Relaxed structures: amorphous Co63Ni21B16

A learned potential made each cell by melting and quenching, and DFT then relaxed it at 0 K.

A cell of the glass, with its volume free (B16Co62Ni21), relaxed in r2SCAN:
99
Lattice="9.9581 0 0 0 9.9581 0 0 0 9.9581" pbc="T T T"
B 4.745 6.091 0.633
B 1.006 1.971 0.724
Co 4.059 9.533 0.72
Ni 7.083 3.074 0.937
Co 4.655 3.784 0.918
Ni 9.849 8.545 0.99
B 6.147 9.281 1.012
Co 9.06 4.892 1.079
Co 6.68 5.633 1.058
Co 0.969 6.327 1.226
Co 7.841 0.604 1.259
Ni 1.334 3.881 1.256
Ni 7.57 7.871 1.39
Co 5.368 1.458 1.594
Co 2.841 1.865 1.813
Co 3.209 6.461 1.777
Co 9.265 2.593 1.891
Co 0.575 0.543 2.03
Co 5.254 7.676 1.966
Co 2.155 8.733 1.995
B 5.063 5.449 2.348
B 8.787 8.929 2.635
Ni 9.16 6.792 2.849
Co 2.92 4.354 2.891
Co 4.092 0.076 3.049
Ni 7.197 2.113 3.048
B 3.693 7.988 3.007
Co 6.732 9.615 3.015
Co 7.839 4.466 3.096
Co 0.273 4.668 3.23
Co 5.097 3.381 3.251
B 2.124 0.487 3.361
Co 6.69 6.664 3.419
Co 1 2.386 3.634
Ni 1.722 6.612 3.57
Co 8.936 0.684 3.755
Ni 0.513 8.738 3.819
B 8.903 2.854 3.921
Co 4.216 6.33 4.033
Co 5.524 1.3 4.419
Co 3.233 2.304 4.476
B 8.174 5.916 4.54
Co 8.125 8.205 4.536
Co 5.447 8.559 4.515
Co 2.856 8.596 4.605
Co 6.075 4.84 4.693
B 3.801 4.399 4.824
Co 1.795 4.324 5.063
Co 9.907 6.636 5.247
Ni 1.624 0.577 5.285
Co 7.164 2.783 5.332
Ni 9.102 4.298 5.335
Co 7.301 0.206 5.51
Co 9.433 1.851 5.733
B 1.513 2.468 5.721
B 1.241 8.167 5.681
Co 4.065 0.334 5.856
Co 2.44 6.506 5.854
Co 6.582 6.927 5.941
Co 9.655 9.447 6.037
Co 4.838 3.141 6.112
Co 4.551 5.567 6.365
Ni 4.28 7.987 6.38
B 0.871 5.316 6.547
Ni 6.685 4.666 6.98
Co 5.872 1.278 7.07
Co 8.469 7.88 7.092
Co 2.962 1.886 7.248
Co 0.647 3.467 7.214
Ni 2.153 9.116 7.203
Ni 8.964 5.507 7.374
Co 6.292 8.923 7.381
Co 8.204 2.939 7.465
Co 2.759 4.565 7.468
Ni 0.888 7.047 7.547
Ni 8.191 0.579 7.717
Co 0.692 1.197 7.663
B 5.311 6.954 7.674
Ni 3.329 6.883 8.207
Co 4.134 9.563 8.291
Co 7.099 6.668 8.473
Ni 0.124 9 8.514
Co 5.986 2.983 8.698
B 3.982 3.571 8.742
Co 5.157 5.27 8.831
Co 0.791 5.105 9.018
Co 2.078 2.901 9.195
Co 7.69 4.567 9.156
Co 6.217 0.568 9.337
B 7.807 1.992 9.297
Co 7.832 8.808 9.281
Co 4.107 1.666 9.496
Ni 9.593 3.1 9.46
Ni 9.206 6.811 9.491
Co 1.996 0.372 9.647
Co 5.392 7.851 9.557
Co 1.94 7.904 9.687
Co 9.526 0.819 9.781
Ni 2.949 5.158 9.845

A cell of the glass, with its volume free (B16Co64Ni21), relaxed in r2SCAN:
101
Lattice="10.0342 0 0 0 10.0342 0 0 0 10.0342" pbc="T T T"
Ni 0.642 3.484 0.109
Co 8.492 4.53 0.142
Co 0.673 1.043 0.302
Ni 8.4 2.134 0.408
Ni 2.258 9.044 0.534
B 2.648 3.312 0.579
Co 4.268 5.172 0.59
Co 6.644 6.162 0.557
Co 4.613 7.493 0.621
Ni 6.307 3.7 0.749
Co 3.134 1.341 0.865
Co 0.902 7.254 1.281
B 7.825 8.429 1.288
Co 2.15 5.107 1.409
Co 9.723 9.175 1.412
Co 7.388 0.314 1.56
Ni 5.363 1.662 1.788
B 9.354 3.185 1.786
Co 10.006 5.099 1.986
Ni 4.192 9.414 2.04
Co 1.433 2.668 2.218
Ni 8.635 6.997 2.331
Co 3.034 7.224 2.275
Co 1.69 0.204 2.446
Co 3.808 3.464 2.376
Co 7.709 4.648 2.446
Ni 6.185 8.003 2.421
Co 5.418 5.46 2.532
Co 9.53 1.258 2.576
B 5.866 3.464 2.676
Co 7.453 2.199 3.131
B 3.409 5.461 3.101
Co 8.164 9.165 3.44
Co 6.018 0.169 3.495
Ni 0.801 6.998 3.564
Co 3.492 0.926 3.715
Co 9.427 3.598 3.806
Co 1.711 4.411 3.791
B 9.091 5.663 3.856
B 2.951 2.837 4.071
Co 7.092 6.461 4.111
Co 2.604 8.671 4.092
B 4.646 8.874 4.055
Co 0.327 9.458 4.115
Ni 4.681 6.892 4.189
Co 5.279 2.322 4.372
B 9.004 1.71 4.526
Co 1.225 1.804 4.484
Co 6.42 4.363 4.476
Co 4.08 4.468 4.745
Ni 2.519 6.321 5.031
Co 9.007 7.521 4.956
Co 6.384 8.329 5.279
Co 7.446 0.374 5.394
Co 0.384 5.478 5.481
Ni 4.796 0.181 5.642
Ni 7.553 2.713 5.66
Co 3.369 2.239 5.948
Co 8.22 5.057 5.873
Co 2.334 0.102 6.035
Co 9.758 0.595 5.996
Ni 9.868 3.033 6.028
Co 3.755 8.007 6.118
Co 0.929 8.215 6.18
B 6.01 1.64 6.314
Co 5.911 6.104 6.289
Co 2.052 4.03 6.4
B 7.7 7.041 6.352
Ni 5.437 3.609 6.618
B 1.305 1.831 6.669
Co 3.8 5.498 6.946
Ni 8.568 8.876 7.042
B 8.392 3.506 7.323
Ni 9.404 6.708 7.448
B 4.199 9.526 7.426
Co 1.789 6.473 7.474
Co 7.9 1.164 7.618
Ni 6.182 9.569 7.619
B 3.782 3.438 7.704
Ni 4.701 1.499 7.783
Co 0.187 4.466 7.845
Co 0.713 0.211 8.009
Co 2.527 8.726 8.094
Co 7.68 5.273 8.206
Co 6.981 7.394 8.192
Ni 4.662 7.504 8.244
Co 2.191 2.258 8.441
Co 9.694 2.253 8.381
Ni 6.833 3.07 8.501
Co 5.364 5.099 8.644
Co 2.563 4.582 8.93
Co 0.451 8.205 9.006
B 2.375 0.432 9.208
Co 8.544 9.758 9.408
Co 4.334 9.761 9.467
Co 4.421 2.919 9.648
Co 0.486 5.826 9.608
Co 6.287 1.075 9.666
Co 2.653 6.834 9.665
Co 8.62 7.194 9.889
Co 6.388 8.746 9.973

A cell of the glass, with its volume free (B16Co62Ni21), relaxed in r2SCAN:
99
Lattice="9.9731 0 0 0 9.9731 0 0 0 9.9731" pbc="T T T"
B 9.889 9.872 0.064
Co 4.251 0.461 0.206
Ni 7.7 3.125 0.24
Co 3.934 6.881 0.157
Ni 5.523 4.635 0.26
Co 7.895 9.015 0.297
B 9.481 4.174 0.511
Co 7.854 5.448 0.726
B 8.692 7.199 0.978
Co 5.402 8.676 1.004
Co 9.29 1.389 1.137
Ni 0.281 5.895 1.116
B 1.72 7.503 1.11
Co 1.406 3.408 1.22
Co 5.559 2.252 1.428
Co 1.279 9.597 1.658
Ni 2.476 5.779 1.754
Co 2.938 1.659 1.94
B 7.53 2.132 1.945
Ni 3.913 3.934 1.935
Co 6.999 7.357 2.026
Co 4.979 6.17 2.22
Co 3.332 8.032 2.203
Co 6.985 0.145 2.279
Co 9 3.562 2.39
Co 9.112 8.761 2.365
Co 6.67 4.336 2.475
Co 4.52 0.171 2.561
Ni 8.87 6.278 3.021
B 8.829 1.487 3.086
Co 0.918 1.919 3.108
B 2.566 9.662 3.142
Ni 1.156 7.511 3.206
Co 0.911 4.696 3.268
Co 4.831 2.458 3.576
Co 5.305 8.129 3.604
B 7.457 8.316 3.684
Ni 7.179 2.362 3.965
Co 2.732 3.345 3.974
Co 2.988 5.928 4.037
Co 5.018 4.71 4.089
Co 0.665 9.817 4.148
Ni 6.83 6.302 4.316
Co 8.171 0.095 4.368
Co 5.743 0.401 4.451
Ni 3.202 0.968 4.454
Ni 8.469 4.436 4.607
Ni 3.011 8.396 4.681
Co 9.11 7.98 4.864
Co 0.356 6.051 5.019
Co 9.426 2.079 5.078
B 1.507 1.779 5.173
B 1.193 8.019 5.385
Co 1.133 3.843 5.556
Ni 4.682 6.832 5.611
Co 6.707 8.424 5.571
Co 5.415 2.449 5.844
B 7.635 2.918 5.859
Ni 3.729 4.495 5.977
Ni 6.428 4.614 6.101
Ni 1.861 9.926 6.153
Co 7.105 0.838 6.347
Co 2.286 6.273 6.322
Co 4.61 9.586 6.318
Co 8.325 6.144 6.447
Ni 9.381 9.868 6.446
Co 3.149 2.284 6.563
B 8.279 8.178 6.832
Co 9.071 3.888 6.923
B 0.494 5.439 6.932
B 8.783 1.881 6.997
Co 0.872 1.87 7.182
Co 0.254 7.535 7.178
Co 6.26 6.972 7.321
Co 2.854 8.183 7.357
Co 1.879 4.119 7.802
Co 7.083 2.706 7.87
Co 4.793 3.745 7.92
Co 4.2 6.026 7.933
Co 5.205 1.218 7.998
Co 6.896 9.216 8.009
Ni 2.999 0.579 8.141
Ni 0.865 9.566 8.31
Co 7.117 5.017 8.422
Co 4.757 8.677 8.578
Ni 8.722 0.825 8.681
Ni 9.597 5.4 8.713
Co 8.269 7.303 8.706
Co 1.846 6.53 8.846
Co 9.907 2.894 9.055
B 5.765 2.768 9.415
Co 3.628 2.559 9.645
B 1.138 4.624 9.67
Co 3.157 4.725 9.708
Co 6.204 6.927 9.68
Co 2.606 8.8 9.756
Co 6.66 0.913 9.86
Co 1.592 1.291 9.912
Co 0.217 7.981 9.933

A cell of the glass, with its volume free (B16Co64Ni21), relaxed in r2SCAN:
101
Lattice="10.0321 0 0 0 10.0321 0 0 0 10.0321" pbc="T T T"
Co 4.541 4.235 0.209
B 2.008 7.812 0.255
Ni 9.244 3.097 0.394
Co 9.946 8.157 0.404
Co 2.109 4.46 0.524
Co 2.148 9.778 0.483
Co 3.524 6.469 0.567
Co 4.391 8.813 0.645
Ni 3.915 1.437 0.673
Co 1.591 2.09 0.66
Co 7.644 8.66 0.72
Co 6.688 2.816 0.834
Co 5.911 6.936 0.815
Co 7.529 5.138 1.19
Ni 8.222 1.059 1.323
B 9.496 4.788 1.386
B 8.811 6.685 1.375
Ni 0.819 6.199 1.497
B 4.972 2.761 1.682
B 9.979 1.91 1.937
Co 5.853 0.8 2.052
B 5.959 8.74 2.104
Co 5.28 5.074 2.205
Ni 0.208 9.964 2.19
Co 3.248 3.373 2.307
Ni 2.187 8.002 2.251
Co 8.329 3.244 2.537
Co 0.769 3.697 2.487
Co 3.813 9.704 2.66
Co 2.932 5.67 2.756
Co 7.139 7.007 2.836
Co 4.592 7.348 2.77
Co 2.057 1.344 2.94
Co 7.803 9.365 2.858
B 4.24 1.682 3.026
Co 9.616 7.827 3.022
B 7.079 4.797 3.231
Co 9.088 5.467 3.268
Co 5.83 3.115 3.442
Ni 7.45 1.403 3.711
B 2.166 4.244 3.891
Ni 9.792 1.745 3.975
Co 1.262 6.559 4.12
Co 5.77 9.536 4.099
Co 1.481 9.289 4.179
B 9.398 9.753 4.165
B 1.452 2.718 4.392
Co 4.807 5.273 4.527
Co 3.435 2.745 4.621
Co 3.274 7.795 4.644
Co 3.599 0.362 4.782
Ni 7.98 3.55 4.812
Ni 0.361 4.294 4.915
Ni 7.331 5.805 4.944
Co 8.005 8.229 4.873
Co 5.713 7.439 4.976
B 6.026 3.817 5.338
Co 5.715 1.606 5.382
Co 2.73 5.258 5.544
Co 9.498 6.556 5.555
Ni 8.263 0.568 5.721
Co 1.425 1.158 5.707
Co 0.053 8.852 5.976
B 6.748 9.283 5.977
Co 9.386 2.749 6.535
Co 4.831 9.153 6.503
Co 1.983 3.213 6.631
Ni 4.423 3.572 6.578
Co 4.226 6.901 6.635
Ni 2.482 9.253 6.584
Co 1.737 7.071 6.703
Co 5.96 5.29 6.805
Co 3.711 1.393 6.854
Co 6.982 2.944 6.94
Co 7.088 7.419 7.024
Ni 8.288 5.119 7.065
Co 0.595 5.049 7.166
Co 9.907 0.621 7.45
Ni 6.516 0.54 7.469
Co 9.468 7.169 7.807
Co 3.25 5.312 8.041
B 8.726 3.632 8.325
B 5.046 4.238 8.319
Co 2.023 0.85 8.393
Co 0.558 2.688 8.534
Co 1.015 8.772 8.453
Co 8.352 9.162 8.468
B 1.633 4.327 8.648
Ni 3.343 7.982 8.608
Co 4.304 0.182 8.706
Ni 5.448 2.341 8.727
Ni 8.097 1.777 8.758
Ni 3.087 2.93 8.81
Co 5.281 6.251 8.798
Co 5.897 8.476 8.769
Ni 6.96 4.357 9.022
Co 1.433 6.396 9.062
Co 7.719 6.77 9.307
Co 9.482 5.246 9.396
Co 6.385 0.445 9.88
Co 9.927 0.552 9.854
